Relaxed crystal structures

MnHf3N4 (Pm-3m), relaxed in r2SCAN:
{"group": "Pm-3m", "cell": {"a": 4.498}, "sites": [["Mn", "1a", 0, 0, 0], ["Hf", "3c", 0, 0.5, 0.5], ["N", "1b", 0.5, 0.5, 0.5], ["N", "3d", 0.5, 0, 0]]}

MnNb3N3 (Pm-3m), relaxed in r2SCAN:
{"group": "Pm-3m", "cell": {"a": 4.338}, "sites": [["Mn", "1a", 0, 0, 0], ["Nb", "3c", 0, 0.5, 0.5], ["N", "3d", 0.5, 0, 0]]}

MnV3N4 (Pm-3m), relaxed in r2SCAN:
{"group": "Pm-3m", "cell": {"a": 4.159}, "sites": [["Mn", "1a", 0, 0, 0], ["V", "3c", 0, 0.5, 0.5], ["N", "1b", 0.5, 0.5, 0.5], ["N", "3d", 0.5, 0, 0]]}

MnSc3N4 (Pm-3m), relaxed in r2SCAN:
{"group": "Pm-3m", "cell": {"a": 4.438}, "sites": [["Mn", "1a", 0, 0, 0], ["Sc", "3c", 0, 0.5, 0.5], ["N", "1b", 0.5, 0.5, 0.5], ["N", "3d", 0.5, 0, 0]]}
